Relaxed structures from a DFT study of a Si vacancy near the interface of SiO2 on Si(001) (model 3)

They can include metastable forms and reference structures, such as a clean host or a free molecule. Learned potentials proposed many of the starting structures, and made any amorphous part.

A periodic cell (H6O69Si132, charge +2), relaxed in r2SCAN:
207
Lattice="10.8886 0 0 0 10.8886 0 0.5359 0.1607 30.0152" pbc="T T T"
O 8.362 2.642 0.289
Si 9.029 9.045 0.491
Si 1.222 1.248 0.633
Si 4.397 4.087 0.615
Si 7.238 1.549 0.719
Si 7.362 7.315 0.652
Si 9.44 3.731 0.861
Si 4.328 9.68 0.875
Si 10.77 7.667 1.238
O 1.21 8.435 1.84
Si 8.233 5.447 1.91
Si 2.817 0.128 1.979
Si 2.917 5.219 2.013
Si 5.601 8.084 1.988
Si 8.281 10.733 1.987
Si 5.679 2.729 2.057
Si 0.062 2.557 2.171
Si 9.723 6.679 3.196
Si 1.642 9.373 3.166
Si 4.219 6.664 3.298
Si 9.634 1.14 3.427
Si 4.277 1.37 3.355
Si 1.504 3.967 3.364
Si 6.987 4.084 3.381
Si 6.886 9.503 3.399
Si 8.347 8.062 4.604
Si 0.174 10.637 4.632
Si 8.327 2.63 4.714
Si 0.15 5.379 4.669
Si 2.899 8.067 4.668
Si 2.883 2.638 4.754
Si 5.603 5.368 4.75
Si 5.559 10.851 4.756
Si 1.488 1.205 6.008
Si 9.695 4.001 6.046
Si 1.506 6.736 6.035
Si 6.98 6.758 6.047
Si 9.658 9.407 6.043
Si 6.935 1.33 6.089
Si 4.221 4.029 6.095
Si 4.207 9.453 6.068
Si 0.152 2.607 7.4
Si 2.854 5.394 7.442
Si 8.324 5.356 7.408
Si 0.135 8.075 7.419
Si 5.602 8.113 7.421
Si 2.848 10.801 7.433
Si 8.317 10.818 7.41
Si 5.587 2.671 7.464
Si 4.197 1.307 8.771
Si 9.66 1.293 8.796
Si 1.505 3.988 8.769
Si 6.957 4.038 8.802
Si 9.674 6.715 8.777
Si 4.231 6.759 8.798
Si 1.473 9.453 8.788
Si 6.936 9.489 8.787
Si 11.034 5.346 10.138
Si 8.299 8.089 10.113
Si 5.56 10.866 10.143
Si 2.876 2.666 10.164
Si 8.304 2.666 10.181
Si 5.602 5.399 10.168
Si 2.852 8.121 10.166
Si 11.022 10.818 10.167
Si 1.513 1.303 11.511
Si 6.876 1.35 11.533
Si 4.245 4.039 11.528
Si 9.675 4.035 11.539
Si 1.502 6.71 11.5
Si 6.959 6.767 11.528
Si 9.625 9.444 11.483
Si 4.191 9.535 11.513
Si 10.965 8.038 12.825
Si 5.578 8.175 12.825
Si 8.212 10.792 12.806
Si 11.06 2.661 12.869
Si 2.911 5.405 12.892
Si 8.322 5.408 12.922
Si 2.854 10.878 12.948
Si 5.567 2.732 12.985
Si 9.582 1.275 14.065
Si 1.428 9.394 14.128
Si 1.558 4.024 14.23
Si 4.272 6.851 14.216
Si 9.657 6.759 14.331
Si 6.881 9.491 14.263
Si 4.201 1.376 14.378
Si 6.961 4.128 14.351
Si 10.876 10.718 15.389
Si 8.373 2.643 15.539
Si 2.81 8.142 15.54
Si 11.101 5.366 15.598
Si 5.764 5.737 15.674
Si 8.256 8.162 15.655
Si 5.579 10.877 15.688
Si 3.051 2.949 15.761
O 1.05 0.873 16.073
Si 10.101 3.628 16.784
Si 4.215 4.604 16.891
Si 1.778 6.539 16.924
Si 3.994 9.613 16.899
Si 9.397 9.733 16.92
Si 7.258 1.133 16.952
Si 0.816 1.987 17.232
O 2.336 2.576 17.241
Si 6.903 7.119 17.285
O 3.004 5.579 17.439
O 8.339 10.882 17.44
H 3.07 10.556 17.59
H 9.688 4.012 18.146
O 6.752 1.983 18.247
O 5.009 3.98 18.162
O 1.058 7.18 18.233
O 9.986 8.971 18.241
Si 5.369 8.544 18.419
O 11.182 1.201 18.538
Si 6.304 3.389 18.922
O 7.545 4.445 18.936
O 9.542 6.425 18.987
Si 10.603 7.662 18.988
Si 7.968 6.009 19.174
O 5.973 9.834 19.259
O 4.761 7.521 19.556
Si 10.907 1.237 20.13
O 5.834 3.117 20.425
O 9.315 1.179 20.48
O 11.007 8.134 20.48
O 0.659 2.602 20.674
O 0.696 10.777 20.732
O 4.655 0.796 20.794
O 7.684 6.321 20.756
Si 5.646 10.413 20.752
O 3.238 2.964 21.049
Si 4.539 7.679 21.165
Si 4.699 2.343 21.275
O 1.568 4.972 21.392
Si 10.93 9.46 21.411
O 7.036 10.897 21.396
O 3.011 7.276 21.498
Si 8.591 0.295 21.643
Si 1.758 3.355 21.58
O 4.912 9.21 21.562
O 9.363 9.761 21.715
O 5.484 6.694 22.021
Si 6.978 6.122 22.21
Si 2.286 6.085 22.318
O 6.93 4.57 22.682
O 5.178 2.528 22.815
O 0.819 9.199 22.795
O 8.741 1.091 23.04
O 1.472 2.858 23.093
O 3.406 5.256 23.15
O 1.281 6.701 23.417
O 7.689 6.96 23.406
Si 6.141 3.53 23.65
H 1.879 3.311 23.836
Si 0.646 8.085 23.944
O 9.987 7.827 24.234
Si 8.125 1.323 24.504
O 7.166 2.625 24.513
O 5.253 4.388 24.71
Si 3.889 5.248 24.679
Si 8.58 7.263 24.718
O 7.275 10.874 24.919
O 4.116 6.747 25.233
O 1.336 8.593 25.301
O 9.365 1.619 25.514
O 2.685 4.548 25.509
O 8.793 5.899 25.589
O 7.937 8.404 25.689
O 5.439 8.957 25.752
H 2.735 10.667 25.765
Si 6.91 9.634 25.893
O 0.644 3.129 26.32
Si 4.524 7.78 26.403
Si 2.1 9.502 26.387
Si 10.107 2.432 26.692
Si 1.948 3.951 26.803
O 9.177 3.692 27.124
Si 8.895 5.289 27.079
O 3.235 8.525 27.058
O 5.236 4.189 27.447
O 6.937 10.286 27.394
O 2.963 2.861 27.456
O 1.057 10.028 27.521
O 5.267 6.9 27.565
O 5.183 1.453 27.685
O 7.485 5.506 27.821
O 10.388 1.326 27.86
O 1.635 5.183 27.851
O 10.041 6.108 27.924
Si 4.469 2.877 28.011
Si 5.915 5.517 28.098
Si 6.159 0.368 28.395
Si 10.951 10.836 28.496
Si 11.317 5.679 28.833
O 9.748 9.845 28.987
O 7.199 1.165 29.32
H 7.458 7.256 29.281
O 5.289 10.296 29.418
H 2.327 2.276 29.622
O 4.417 3.064 29.631
O 10.908 4.333 29.625
O 5.688 5.38 29.719
O 0.836 0.283 29.897
O 0.803 6.825 29.962

A periodic cell (H6O69Si132, charge +2), relaxed in r2SCAN:
207
Lattice="10.8886 0 0 0 10.8886 0 0.5359 0.1607 30.0152" pbc="T T T"
O 2.308 8.572 0.019
O 8.365 2.728 0.232
Si 9.295 9.048 0.515
Si 3.71 9.383 0.546
Si 4.46 4.05 0.626
Si 7.32 1.538 0.734
Si 7.532 7.346 0.691
Si 1.262 1.268 0.779
Si 9.461 3.84 0.806
Si 5.532 8.198 1.768
Si 8.475 5.618 2.018
Si 8.444 10.763 2.026
Si 5.745 2.719 2.091
Si 3.006 5.211 2.061
Si 2.674 10.802 2.085
Si 0.053 2.662 2.173
Si 4.283 6.769 3.241
Si 4.198 1.338 3.321
Si 6.853 9.544 3.281
Si 1.49 4.064 3.385
Si 7.062 4.188 3.388
Si 9.923 7 3.398
Si 1.294 9.292 3.425
Si 9.665 1.251 3.495
Si 2.897 2.692 4.738
Si 5.62 5.447 4.731
Si 2.875 8.091 4.672
Si 8.302 8.192 4.651
Si 5.567 10.896 4.71
Si 8.326 2.72 4.755
Si 0.198 5.485 4.762
Si 0.14 10.785 4.815
Si 4.207 9.51 6.042
Si 1.512 1.328 6.089
Si 6.921 1.379 6.084
Si 4.236 4.095 6.077
Si 9.7 4.084 6.088
Si 1.567 6.785 6.13
Si 6.975 6.827 6.069
Si 9.596 9.509 6.133
Si 8.323 5.438 7.432
Si 0.133 8.148 7.438
Si 5.588 8.18 7.429
Si 2.87 10.859 7.443
Si 0.154 2.703 7.454
Si 5.584 2.733 7.457
Si 2.895 5.431 7.494
Si 8.276 10.909 7.476
Si 4.214 1.364 8.785
Si 9.66 1.366 8.831
Si 1.526 4.049 8.817
Si 6.963 4.091 8.809
Si 4.256 6.814 8.829
Si 9.686 6.78 8.801
Si 1.483 9.517 8.8
Si 6.913 9.547 8.819
Si 8.297 8.147 10.127
Si 2.886 2.708 10.188
Si 8.305 2.733 10.203
Si 11.039 5.41 10.163
Si 5.619 5.45 10.188
Si 2.857 8.179 10.179
Si 5.553 10.924 10.172
Si 11.029 10.877 10.183
Si 1.527 1.344 11.533
Si 6.891 1.395 11.55
Si 4.263 4.079 11.542
Si 1.519 6.76 11.518
Si 6.979 6.809 11.547
Si 9.633 9.492 11.493
Si 4.196 9.582 11.534
Si 9.69 4.084 11.559
Si 10.966 8.078 12.833
Si 5.591 8.219 12.83
Si 8.227 10.84 12.817
Si 11.069 2.704 12.882
Si 2.92 5.441 12.9
Si 8.337 5.451 12.94
Si 5.581 2.771 12.997
Si 2.857 10.917 12.968
Si 9.61 1.303 14.085
Si 1.434 9.424 14.133
Si 1.574 4.052 14.244
Si 4.291 6.882 14.21
Si 6.904 9.524 14.266
Si 4.222 1.407 14.387
Si 6.987 4.151 14.362
Si 9.677 6.784 14.351
Si 10.895 10.742 15.41
Si 2.812 8.159 15.52
Si 8.396 2.667 15.556
Si 11.113 5.38 15.621
Si 5.78 5.761 15.66
Si 8.277 8.197 15.659
Si 5.596 10.901 15.688
Si 3.067 2.973 15.766
O 1.079 0.88 16.105
Si 10.131 3.627 16.817
Si 4.232 4.632 16.879
Si 1.799 6.562 16.92
Si 3.992 9.631 16.867
Si 9.419 9.753 16.942
Si 7.278 1.146 16.953
Si 0.856 1.989 17.268
O 2.368 2.596 17.254
Si 6.913 7.139 17.264
O 3.027 5.607 17.439
O 8.359 10.903 17.461
H 3.083 10.564 17.59
O 5.032 4.008 18.147
O 6.766 1.998 18.246
H 9.722 4.014 18.179
O 1.094 7.215 18.233
O 10.011 9 18.272
Si 5.343 8.539 18.375
O 0.386 1.187 18.59
Si 6.325 3.412 18.9
O 7.568 4.464 18.918
O 9.574 6.441 18.96
Si 10.636 7.677 18.99
Si 7.994 6.033 19.123
O 5.919 9.843 19.214
O 4.715 7.525 19.513
Si 10.934 1.214 20.168
O 9.327 1.135 20.45
O 5.846 3.137 20.401
O 11.057 8.111 20.495
O 0.646 2.591 20.737
O 7.698 6.372 20.696
Si 5.598 10.417 20.702
O 4.631 0.82 20.777
O 0.696 10.76 20.826
O 3.244 3.015 21.015
Si 4.514 7.679 21.12
Si 4.699 2.373 21.239
O 7.008 10.874 21.318
Si 10.911 9.418 21.441
O 1.53 4.969 21.512
O 2.994 7.268 21.496
O 4.866 9.215 21.52
Si 8.566 0.221 21.562
Si 1.77 3.346 21.611
O 9.319 9.678 21.633
O 5.482 6.693 21.951
Si 6.986 6.147 22.135
Si 2.321 6.088 22.373
O 6.998 4.589 22.605
O 5.197 2.565 22.777
O 0.699 9.154 22.888
O 8.702 0.955 22.987
O 1.574 2.781 23.112
O 3.5 5.263 23.119
O 7.67 7.028 23.319
Si 6.226 3.534 23.572
O 1.42 6.736 23.558
H 2.053 3.196 23.835
Si 0.614 8.042 24.046
O 9.997 7.622 24.349
Si 8.08 1.215 24.434
O 7.228 2.586 24.419
Si 3.982 5.152 24.641
O 5.407 4.414 24.664
Si 8.496 7.198 24.691
O 7.186 10.828 24.936
O 2.836 4.25 25.346
O 4.083 6.614 25.317
O 9.366 1.429 25.399
O 1.2 8.651 25.448
O 8.52 5.757 25.46
O 7.9 8.364 25.67
O 5.391 8.89 25.75
Si 6.86 9.586 25.926
O 0.749 2.867 26.027
H 2.459 10.689 26.291
Si 4.565 7.67 26.426
Si 10.195 2.279 26.463
Si 2.025 3.673 26.6
Si 2.046 9.326 26.622
O 9.299 3.552 26.922
Si 8.851 5.118 26.904
O 3.239 8.354 27.102
O 3 2.663 27.411
O 5.151 4.197 27.42
O 6.871 10.198 27.442
O 10.583 1.155 27.601
O 1.6 4.909 27.553
O 10.058 6 27.555
O 5.414 6.862 27.556
O 5.313 1.475 27.678
O 7.534 5.247 27.82
Si 4.495 2.83 28.006
Si 5.967 5.434 28.097
O 1.092 9.557 28.071
Si 11.351 5.618 28.445
Si 6.077 0.274 28.471
Si 10.905 10.856 28.59
O 9.62 10.002 29.046
O 1.111 6.976 29.065
H 7.853 7.151 29.285
O 4.954 10.29 29.279
O 7.138 0.978 29.472
O 4.446 3.059 29.616
O 10.901 4.573 29.585
Si 1.275 8.475 29.643
O 5.751 5.341 29.714
H 2.474 2.246 29.792
O 0.784 0.456 29.906

A periodic cell (H6O69Si132, charge +2), relaxed in r2SCAN:
207
Lattice="10.8886 0 0 0 10.8886 0 0.5359 0.1607 30.0152" pbc="T T T"
O 2.316 8.579 0.014
O 8.351 2.742 0.251
Si 9.3 9.064 0.497
Si 3.716 9.392 0.54
Si 4.453 4.047 0.61
Si 7.312 1.547 0.749
Si 7.533 7.357 0.688
Si 1.263 1.291 0.777
Si 9.434 3.858 0.84
Si 5.532 8.206 1.766
Si 8.454 5.634 2.042
Si 8.445 10.767 2.024
Si 5.731 2.729 2.095
Si 3.005 5.21 2.055
Si 2.676 10.817 2.076
Si 0.044 2.668 2.179
Si 4.28 6.772 3.235
Si 4.194 1.344 3.324
Si 6.855 9.547 3.281
Si 1.488 4.069 3.385
Si 7.045 4.197 3.397
Si 9.919 7.008 3.403
Si 1.294 9.305 3.418
Si 9.66 1.254 3.498
Si 2.892 2.697 4.74
Si 5.608 5.456 4.738
Si 2.872 8.099 4.665
Si 8.299 8.198 4.656
Si 5.567 10.901 4.708
Si 8.32 2.726 4.754
Si 0.196 5.491 4.762
Si 0.139 10.79 4.816
Si 4.205 9.514 6.039
Si 1.509 1.334 6.091
Si 6.918 1.385 6.084
Si 4.229 4.1 6.081
Si 9.698 4.089 6.086
Si 1.566 6.792 6.127
Si 6.971 6.833 6.071
Si 9.595 9.515 6.135
Si 8.321 5.442 7.431
Si 0.132 8.154 7.438
Si 5.585 8.186 7.43
Si 2.87 10.864 7.442
Si 0.151 2.708 7.454
Si 5.582 2.739 7.457
Si 2.891 5.439 7.495
Si 8.274 10.916 7.476
Si 4.213 1.368 8.785
Si 9.659 1.371 8.832
Si 1.523 4.055 8.817
Si 6.962 4.095 8.809
Si 4.254 6.819 8.829
Si 9.686 6.785 8.8
Si 1.483 9.521 8.8
Si 6.912 9.552 8.819
Si 8.297 8.152 10.126
Si 2.885 2.714 10.186
Si 8.304 2.737 10.203
Si 11.038 5.416 10.163
Si 5.618 5.455 10.187
Si 2.856 8.184 10.179
Si 5.553 10.929 10.172
Si 11.029 10.882 10.181
Si 1.528 1.348 11.531
Si 4.263 4.083 11.54
Si 1.518 6.766 11.518
Si 6.979 6.813 11.545
Si 9.635 9.496 11.492
Si 4.197 9.586 11.533
Si 6.893 1.398 11.551
Si 9.688 4.087 11.558
Si 10.966 8.084 12.835
Si 5.592 8.223 12.826
Si 8.232 10.844 12.82
Si 11.069 2.707 12.879
Si 2.921 5.447 12.898
Si 8.337 5.454 12.937
Si 5.581 2.775 12.994
Si 2.857 10.921 12.966
Si 9.616 1.306 14.089
Si 1.436 9.431 14.135
Si 1.573 4.056 14.237
Si 4.292 6.887 14.207
Si 9.676 6.786 14.349
Si 6.905 9.526 14.264
Si 4.223 1.409 14.383
Si 6.988 4.153 14.359
Si 10.896 10.743 15.418
Si 2.815 8.165 15.519
Si 8.398 2.67 15.555
Si 11.113 5.382 15.617
Si 5.78 5.762 15.652
Si 8.273 8.194 15.658
Si 5.597 10.904 15.685
Si 3.066 2.976 15.755
O 1.076 0.865 16.141
Si 10.132 3.629 16.815
Si 7.28 1.146 16.95
Si 4.232 4.634 16.869
Si 1.8 6.563 16.913
Si 3.998 9.635 16.867
Si 9.415 9.748 16.939
O 2.373 2.606 17.246
Si 0.862 2 17.281
Si 6.912 7.132 17.26
O 3.027 5.607 17.431
O 8.361 10.903 17.458
H 3.091 10.566 17.594
O 5.032 4.005 18.134
O 6.766 1.994 18.244
H 9.723 4.018 18.176
O 1.093 7.213 18.227
O 10.011 8.998 18.27
Si 5.343 8.529 18.37
O 0.414 1.236 18.632
Si 6.321 3.409 18.893
O 7.566 4.459 18.914
O 9.573 6.434 18.947
Si 10.634 7.671 18.983
Si 7.994 6.027 19.121
O 5.937 9.816 19.221
O 4.695 7.514 19.494
Si 10.929 1.206 20.199
O 9.317 1.102 20.444
O 5.836 3.137 20.392
O 11.053 8.092 20.491
O 7.711 6.363 20.697
Si 5.595 10.39 20.705
O 4.646 0.804 20.759
O 0.69 10.739 20.829
O 0.612 2.561 20.851
O 3.243 2.976 21.016
Si 4.492 7.658 21.102
Si 4.71 2.352 21.236
O 7.002 10.832 21.346
Si 10.911 9.394 21.443
O 2.976 7.219 21.472
O 4.828 9.198 21.505
Si 8.561 0.192 21.565
O 1.509 4.909 21.598
O 9.32 9.652 21.644
Si 1.799 3.294 21.67
O 5.484 6.693 21.926
Si 6.982 6.144 22.131
Si 2.332 6.055 22.395
O 6.99 4.587 22.603
O 5.231 2.53 22.764
O 0.708 9.132 22.885
O 8.722 0.946 22.98
O 3.545 5.266 23.111
O 1.87 2.719 23.181
O 7.66 7.024 23.322
Si 6.231 3.519 23.568
O 1.444 6.725 23.58
H 1.132 2.795 23.789
Si 0.619 8.025 24.048
O 9.999 7.601 24.331
Si 8.107 1.22 24.428
O 7.258 2.59 24.409
Si 4.011 5.169 24.636
O 5.404 4.37 24.672
Si 8.497 7.193 24.687
O 7.229 10.837 24.951
O 4.203 6.66 25.239
O 9.411 1.454 25.371
O 2.845 4.412 25.432
O 8.522 5.753 25.461
O 1.185 8.649 25.452
O 7.914 8.363 25.67
O 5.411 8.937 25.784
Si 6.892 9.598 25.944
O 0.77 2.888 25.95
H 2.491 10.667 26.274
Si 4.601 7.679 26.407
Si 10.229 2.295 26.45
Si 2.039 3.691 26.586
Si 2.062 9.31 26.61
O 9.337 3.562 26.925
Si 8.862 5.124 26.907
O 3.245 8.319 27.073
O 3.017 2.653 27.363
O 5.172 4.19 27.412
O 5.433 6.859 27.543
O 6.919 10.212 27.459
O 10.639 1.172 27.578
O 1.56 4.837 27.62
O 10.064 6.017 27.553
O 5.326 1.47 27.669
O 7.548 5.237 27.827
Si 4.502 2.825 27.983
Si 5.978 5.43 28.091
O 1.113 9.561 28.064
Si 6.092 0.278 28.473
Si 11.336 5.623 28.468
Si 10.934 10.868 28.576
O 9.638 10.027 29.029
O 1.124 6.982 29.055
H 7.855 7.143 29.286
O 4.965 10.286 29.269
O 7.134 0.991 29.484
O 4.44 3.059 29.595
O 10.855 4.625 29.63
Si 1.284 8.481 29.634
O 5.749 5.341 29.707
H 2.46 2.288 29.795
O 0.804 0.467 29.895

A periodic cell (H6O69Si132, charge +2), relaxed in r2SCAN:
207
Lattice="10.8886 0 0 0 10.8886 0 0.5359 0.1607 30.0152" pbc="T T T"
O 8.352 2.659 0.269
Si 8.668 9.236 0.502
Si 1.224 1.233 0.649
Si 7.167 1.636 0.712
Si 4.233 4.21 0.651
Si 7.378 7.254 0.687
Si 9.457 3.719 0.843
Si 4.334 9.687 0.849
Si 0.742 6.913 1.468
O 1.181 8.48 1.764
Si 8.315 5.436 1.945
Si 2.84 0.124 1.978
Si 5.603 2.831 2.027
Si 2.636 5.42 1.977
Si 5.596 8.094 1.983
Si 8.213 10.87 2.072
Si 0.087 2.579 2.178
Si 1.632 9.371 3.137
Si 9.872 6.614 3.197
Si 4.193 6.664 3.299
Si 4.311 1.368 3.353
Si 1.533 3.94 3.432
Si 6.997 4.094 3.385
Si 6.917 9.461 3.421
Si 9.673 1.193 3.474
Si 8.438 8.044 4.585
Si 0.186 10.632 4.631
Si 8.319 2.649 4.735
Si 5.59 5.386 4.719
Si 2.892 8.08 4.657
Si 2.909 2.615 4.761
Si 0.166 5.307 4.751
Si 5.581 10.836 4.754
Si 1.514 1.189 6.019
Si 7.016 6.743 6.015
Si 6.951 1.312 6.101
Si 4.25 4.019 6.1
Si 9.69 3.972 6.11
Si 1.528 6.723 6.054
Si 4.212 9.449 6.067
Si 9.689 9.398 6.059
Si 0.171 2.581 7.416
Si 2.882 5.38 7.444
Si 8.321 5.357 7.424
Si 0.161 8.062 7.431
Si 5.628 8.104 7.394
Si 2.859 10.79 7.441
Si 8.335 10.806 7.416
Si 5.599 2.665 7.462
Si 4.215 1.298 8.777
Si 9.684 1.268 8.814
Si 1.526 3.976 8.775
Si 6.971 4.021 8.816
Si 4.265 6.747 8.795
Si 9.689 6.706 8.786
Si 1.498 9.438 8.804
Si 6.949 9.473 8.785
Si 11.051 5.335 10.136
Si 8.313 8.081 10.113
Si 5.574 10.856 10.137
Si 2.893 2.656 10.166
Si 8.324 2.654 10.18
Si 5.618 5.385 10.171
Si 2.879 8.103 10.163
Si 11.043 10.799 10.178
Si 1.534 1.29 11.519
Si 6.897 1.333 11.532
Si 4.26 4.028 11.534
Si 9.696 4.021 11.543
Si 1.525 6.695 11.501
Si 6.979 6.754 11.532
Si 9.642 9.427 11.491
Si 4.214 9.522 11.516
Si 10.984 8.021 12.821
Si 5.596 8.162 12.821
Si 8.231 10.781 12.804
Si 11.078 2.651 12.867
Si 2.928 5.393 12.893
Si 8.342 5.395 12.919
Si 2.874 10.864 12.946
Si 5.587 2.72 12.978
Si 9.6 1.264 14.066
Si 1.445 9.379 14.127
Si 1.575 4.013 14.233
Si 4.287 6.842 14.217
Si 9.678 6.743 14.333
Si 6.899 9.478 14.262
Si 4.224 1.364 14.376
Si 6.979 4.116 14.35
Si 10.894 10.706 15.382
Si 8.391 2.634 15.535
Si 2.825 8.131 15.538
Si 11.117 5.353 15.6
Si 8.27 8.145 15.647
Si 5.781 5.726 15.667
Si 5.598 10.866 15.683
Si 3.067 2.934 15.754
O 1.067 0.849 16.086
Si 10.12 3.611 16.786
Si 7.277 1.123 16.948
Si 4.229 4.593 16.886
Si 1.793 6.528 16.926
Si 4.006 9.609 16.893
Si 9.412 9.719 16.913
Si 0.837 1.973 17.235
O 2.357 2.562 17.238
Si 6.913 7.112 17.286
O 3.02 5.568 17.439
O 8.359 10.872 17.437
H 3.085 10.553 17.585
H 9.701 3.996 18.146
O 6.773 1.974 18.247
O 5.027 3.969 18.155
O 1.073 7.165 18.241
O 10.003 8.96 18.235
Si 5.378 8.543 18.412
O 11.213 1.192 18.552
Si 6.322 3.38 18.916
O 7.56 4.438 18.939
O 9.553 6.418 18.996
Si 10.616 7.653 18.988
Si 7.978 6.005 19.172
O 5.981 9.835 19.256
O 4.765 7.527 19.555
Si 10.915 1.237 20.137
O 5.846 3.114 20.42
O 9.318 1.185 20.472
O 11.011 8.132 20.482
O 0.659 2.605 20.686
Si 5.64 10.425 20.738
O 4.641 0.804 20.774
O 7.686 6.318 20.756
O 0.687 10.778 20.763
O 3.242 2.985 21.032
Si 4.54 7.695 21.159
Si 4.697 2.35 21.258
O 1.566 4.983 21.403
Si 10.906 9.454 21.415
O 7.022 10.93 21.388
O 3.01 7.292 21.498
Si 8.582 0.301 21.626
Si 1.764 3.364 21.577
O 4.907 9.226 21.556
O 9.332 9.754 21.688
O 5.487 6.718 22.024
Si 6.974 6.129 22.206
Si 2.293 6.099 22.32
O 6.912 4.581 22.686
O 5.168 2.529 22.803
O 0.752 9.189 22.822
O 8.749 1.084 23.031
O 1.498 2.864 23.094
O 3.425 5.274 23.141
O 1.302 6.71 23.437
O 7.691 6.962 23.407
Si 6.128 3.529 23.642
H 1.916 3.32 23.829
Si 0.629 8.072 23.971
O 9.992 7.752 24.316
Si 8.105 1.312 24.482
O 7.162 2.624 24.496
O 5.239 4.368 24.719
Si 3.877 5.229 24.677
Si 8.546 7.246 24.744
O 7.236 10.868 24.871
O 4.088 6.714 25.277
O 1.325 8.616 25.316
O 9.325 1.578 25.528
O 2.65 4.497 25.455
O 8.677 5.883 25.635
O 7.908 8.417 25.687
O 5.404 8.966 25.726
H 2.701 10.693 25.841
Si 6.874 9.647 25.864
O 0.608 3.078 26.315
Si 4.512 7.785 26.403
Si 2.081 9.498 26.423
Si 10.07 2.394 26.699
Si 1.916 3.914 26.758
O 9.146 3.659 27.134
Si 8.84 5.253 27.11
O 3.225 8.521 27.074
O 2.934 2.847 27.434
O 6.904 10.333 27.355
O 5.163 4.251 27.471
O 5.312 6.954 27.561
O 1.033 9.987 27.579
O 5.176 1.524 27.741
O 1.609 5.166 27.782
O 10.349 1.283 27.875
O 7.457 5.443 27.918
O 10.009 6.076 27.922
Si 4.418 2.93 28.042
Si 5.876 5.553 28.136
Si 6.138 0.394 28.388
Si 10.949 10.826 28.539
Si 11.313 5.65 28.787
O 9.75 9.792 29.051
O 7.211 1.134 29.33
H 7.608 7.214 29.278
O 5.267 10.294 29.376
H 2.299 2.209 29.583
O 10.934 4.311 29.608
O 4.305 3.169 29.65
O 5.576 5.478 29.748
O 0.823 6.816 29.892
O 0.78 0.281 29.954
